Relaxed point defects in TcCoB (Pnma)

Each is one defect in a periodic cell, named by the atoms that it adds and removes. Nearby atoms may have rearranged, and its site needn't be the most stable one. Unless it was free, the lattice is the bulk crystal's, which may come from another functional.

Cu in place of one Tc atom (B32Co32CuTc31, net moment 20.1 μB), relaxed in r2SCAN:
96
Lattice="5.5407 -6.5627 6.4278 -5.5407 -6.5627 6.4278 -5.5407 -6.5627 -6.4278" pbc="T T T"
B -4.268 -7.383 -4
Co -4.739 -9.022 -2.844
Co -4.711 -5.741 -2.841
B -6.811 -9.007 -2.439
Tc -8.467 -10.662 -2.1
Tc -2.919 -10.661 -2.098
Tc -2.918 -7.39 -2.101
Tc -2.918 -4.091 -2.101
Tc -5.69 -10.656 -1.11
Tc -5.695 -7.377 -1.115
B -4.039 -12.304 -0.784
B -4.049 -9.019 -0.79
B -4.046 -5.741 -0.816
Co -7.503 -12.304 -0.365
Co -7.519 -9.033 -0.366
Co -1.966 -9.021 -0.375
Co -1.973 -5.741 -0.368
Co -1.966 -2.461 -0.376
Co -1.972 -12.304 -0.327
Co -3.564 -10.658 0.369
Co -3.57 -7.381 0.369
B -7.03 -13.938 0.797
B -7.03 -10.669 0.798
B -1.468 -10.659 0.79
B -1.495 -7.38 0.791
B -1.495 -4.102 0.791
Tc -5.383 -12.304 1.114
Cu 0.141 -12.303 1.122
Tc -5.393 -9.023 1.114
Tc 0.146 -9.011 1.109
Tc 0.154 -5.741 1.116
Tc 0.146 -2.471 1.109
Tc -8.143 -12.304 2.118
Tc -2.628 -12.304 2.103
Tc -2.617 -9.026 2.098
Tc -2.611 -5.741 2.099
B -4.26 -13.951 2.425
B -4.26 -10.656 2.424
B 1.273 -10.662 2.427
B -4.261 -7.388 2.416
B 1.281 -7.382 2.427
B 1.28 -4.1 2.427
Co -0.787 -13.95 2.825
Co -0.787 -10.658 2.825
Co -6.334 -13.948 2.851
Co -6.334 -10.659 2.851
Co -0.801 -7.38 2.854
Co -0.801 -4.102 2.854
Co -4.731 -5.741 3.548
Co -4.743 -15.59 3.594
Co -4.728 -12.303 3.577
Co -4.743 -9.018 3.594
Co 0.801 -9.022 3.584
Co 0.804 -5.741 3.586
B -6.807 -15.593 4.023
B -6.813 -12.303 4.01
B -1.258 -12.304 3.989
B -6.806 -9.014 4.023
B -1.271 -9.037 3.989
B -1.272 -5.741 4.014
Tc -2.918 -13.946 4.33
Tc -2.918 -10.661 4.33
Tc -2.926 -7.382 4.328
Tc 2.621 -7.384 4.329
Tc -5.68 -17.279 5.316
Tc -5.688 -13.931 5.317
Tc -5.688 -10.677 5.317
Tc -0.154 -10.668 5.313
Tc -0.15 -7.388 5.318
Tc -5.681 -7.328 5.317
B -4.067 -15.595 5.641
B -4.038 -12.304 5.647
B -4.068 -9.013 5.64
B 1.491 -9.026 5.638
B -4.023 -5.741 5.598
Co -1.969 -12.303 6.06
Co -1.979 -9.011 6.062
Co -3.589 -17.252 6.818
Co -3.565 -13.948 6.798
Co -3.565 -10.659 6.798
Co 1.971 -10.664 6.796
Co -3.59 -7.355 6.819
Co 1.976 -7.387 6.796
B -1.492 -13.948 7.218
B -1.492 -10.659 7.217
B 4.073 -7.387 7.218
Tc 0.156 -12.304 7.528
Tc 0.147 -9.021 7.542
Tc -2.62 -15.593 8.534
Tc -2.617 -12.303 8.527
Tc -2.619 -9.014 8.534
Tc 2.924 -9.018 8.526
B 1.28 -10.656 8.844
Co -0.799 -13.942 9.277
Co -0.799 -10.666 9.277
B -1.281 -12.303 10.433

Cu in place of one Co atom (B32Co31CuTc32, net moment 21 μB), relaxed in r2SCAN:
96
Lattice="5.5407 -6.5627 6.4278 -5.5407 -6.5627 6.4278 -5.5407 -6.5627 -6.4278" pbc="T T T"
B -4.238 -7.409 -4.05
Co -4.742 -9.007 -2.843
Cu -4.727 -5.742 -2.835
B -6.81 -9.014 -2.42
Tc -2.926 -10.659 -2.105
Tc -8.458 -10.65 -2.11
Tc -2.904 -7.397 -2.085
Tc -2.904 -4.087 -2.085
Tc -5.69 -10.659 -1.118
Tc -5.701 -7.364 -1.086
B -4.052 -12.305 -0.794
B -4.053 -9.021 -0.795
B -4.019 -5.742 -0.732
Co -7.507 -12.305 -0.391
Co -1.974 -12.305 -0.377
Co -7.505 -9.016 -0.37
Co -1.968 -9.027 -0.366
Co -1.967 -5.742 -0.354
Co -1.968 -2.458 -0.366
Co -3.573 -10.667 0.365
Co -3.569 -7.398 0.377
B -7.031 -10.663 0.78
B -1.494 -10.672 0.791
B -1.49 -7.387 0.797
B -1.49 -4.097 0.797
Tc -5.397 -12.305 1.11
Tc 0.168 -12.305 1.073
Tc -5.388 -9.026 1.113
Tc 0.148 -9.036 1.112
Tc 0.152 -5.742 1.119
Tc 0.148 -2.448 1.112
Tc -8.159 -12.305 2.071
Tc -2.625 -12.305 2.096
Tc -2.612 -9.037 2.101
Tc -2.618 -5.742 2.109
B -4.266 -13.942 2.42
B -4.266 -10.668 2.42
B 1.303 -10.639 2.378
B -4.261 -7.387 2.428
B 1.272 -7.39 2.426
B 1.272 -4.095 2.426
Co -6.346 -13.943 2.842
Co -0.804 -13.934 2.848
Co -6.346 -10.667 2.842
Co -0.804 -10.676 2.848
Co -0.799 -7.39 2.843
Co -0.799 -4.094 2.843
Co -4.745 -15.583 3.582
Co -4.742 -12.305 3.583
Co -4.745 -9.028 3.582
Co 0.799 -9.041 3.585
Co -4.736 -5.742 3.588
Co 0.797 -5.742 3.587
B -6.822 -15.583 4.004
B -6.833 -12.305 4.002
B -1.345 -12.305 4.029
B -6.822 -9.028 4.004
B -1.269 -9.033 4.008
B -1.279 -5.742 3.998
Tc -2.922 -13.951 4.329
Tc -2.922 -10.659 4.329
Tc -2.917 -7.398 4.318
Tc 2.615 -7.389 4.323
Tc -5.692 -17.225 5.312
Tc -5.696 -13.939 5.318
Tc -5.696 -10.671 5.318
Tc -0.16 -10.684 5.341
Tc -5.692 -7.385 5.312
Tc -0.149 -7.389 5.31
B -4.052 -15.582 5.636
B -4.055 -12.305 5.643
B -4.052 -9.028 5.636
B 1.488 -9.026 5.633
B -4.032 -5.742 5.618
Co -1.987 -12.305 6.078
Co -1.964 -9.031 6.058
Co -3.561 -17.225 6.779
Co -3.577 -13.949 6.801
Co -3.577 -10.661 6.801
Co 1.972 -10.65 6.804
Co -3.561 -7.385 6.779
Co 1.968 -7.381 6.793
B -1.499 -13.94 7.232
B -1.499 -10.67 7.232
B -1.49 -7.385 7.208
B 4.047 -7.376 7.219
Tc 0.153 -9.021 7.54
Tc 0.156 -12.305 7.552
Tc -2.615 -15.58 8.525
Tc -2.628 -12.305 8.539
Tc -2.615 -9.03 8.525
Tc 2.928 -9.011 8.529
B 1.28 -10.66 8.856
Co -0.799 -13.944 9.275
Co -0.799 -10.666 9.275
B -1.281 -12.305 10.432

Cu in place of one B atom (B31Co32CuTc32, net moment 15.2 μB), relaxed in r2SCAN:
96
Lattice="5.5407 -6.5627 6.4278 -5.5407 -6.5627 6.4278 -5.5407 -6.5627 -6.4278" pbc="T T T"
B -4.271 -7.384 -4.036
Co -4.762 -5.741 -2.999
Co -4.742 -9.023 -2.906
B -6.855 -9.041 -2.464
Tc -8.462 -10.686 -2.096
Tc -2.923 -10.602 -2.111
Tc -2.897 -7.494 -2.115
Tc -2.897 -3.987 -2.114
Tc -5.697 -10.594 -1.113
Tc -5.751 -7.567 -1.13
Cu -4.163 -5.741 -0.873
B -9.584 -12.304 -0.795
B -4.024 -9.036 -0.775
Co -7.48 -12.304 -0.361
Co -1.992 -12.304 -0.404
Co -7.555 -9.042 -0.339
Co -1.933 -9.032 -0.348
Co -1.908 -5.741 -0.348
Co -1.933 -2.45 -0.348
Co -3.569 -10.672 0.36
Co -3.541 -7.452 0.446
B -7.029 -13.933 0.8
B -7.029 -10.674 0.8
B -1.495 -10.673 0.784
B -1.476 -7.388 0.807
B -1.475 -4.094 0.807
Tc -5.377 -12.304 1.099
Tc 0.12 -12.304 1.068
Tc -5.385 -9.037 1.138
Tc 0.164 -9.019 1.099
Tc 0.168 -5.741 1.116
Tc 0.164 -2.463 1.099
Tc -8.14 -12.303 2.121
Tc -2.617 -12.304 2.098
Tc -2.618 -9.041 2.109
Tc -2.619 -5.741 2.097
B -4.255 -13.939 2.429
B -4.255 -10.668 2.429
B 1.27 -10.661 2.392
B 1.283 -7.369 2.418
B 1.283 -4.113 2.418
B -4.256 -7.387 2.456
Co -0.812 -13.948 2.824
Co -0.812 -10.659 2.824
Co -0.801 -7.366 2.848
Co -0.801 -4.115 2.848
Co -6.326 -13.934 2.853
Co -6.326 -10.673 2.853
Co 0.799 -9.021 3.521
Co -4.726 -15.58 3.599
Co -4.73 -12.304 3.581
Co -4.726 -9.028 3.599
Co -4.754 -5.741 3.581
Co 0.807 -5.741 3.622
B -6.767 -15.583 4.009
B -6.857 -12.303 4.021
B -1.24 -12.304 4.026
B -6.767 -9.025 4.009
B -1.315 -9.003 3.964
B -1.254 -5.741 4.027
Tc -2.912 -13.936 4.338
Tc -2.912 -10.671 4.338
Tc -2.921 -7.358 4.331
Tc 2.617 -7.443 4.317
Tc -5.692 -17.23 5.316
Tc -5.674 -13.935 5.323
Tc -5.674 -10.672 5.323
Tc -0.211 -10.478 5.297
Tc -0.156 -7.45 5.315
Tc -5.692 -7.377 5.316
B -4.048 -15.588 5.645
B -4.022 -12.304 5.641
B -4.048 -9.019 5.645
B 1.47 -5.741 5.62
B 1.516 -9.009 5.653
Co -1.918 -12.304 6.054
Co -2.014 -9.003 6.089
Co -3.575 -17.247 6.798
Co -3.554 -13.934 6.808
Co -3.554 -10.673 6.808
Co -3.574 -7.36 6.798
Co 1.972 -7.373 6.787
Co 1.999 -10.593 6.874
B -1.497 -13.947 7.232
B -1.497 -10.66 7.232
B 4.045 -7.372 7.212
Tc 0.114 -12.304 7.608
Tc 0.156 -9.007 7.566
Tc -2.607 -15.602 8.518
Tc -2.607 -9.005 8.518
Tc 2.923 -9.003 8.537
Tc -2.612 -12.304 8.552
B 1.284 -10.658 8.884
Co -0.801 -13.955 9.287
Co -0.801 -10.652 9.287
B -1.304 -12.304 10.435
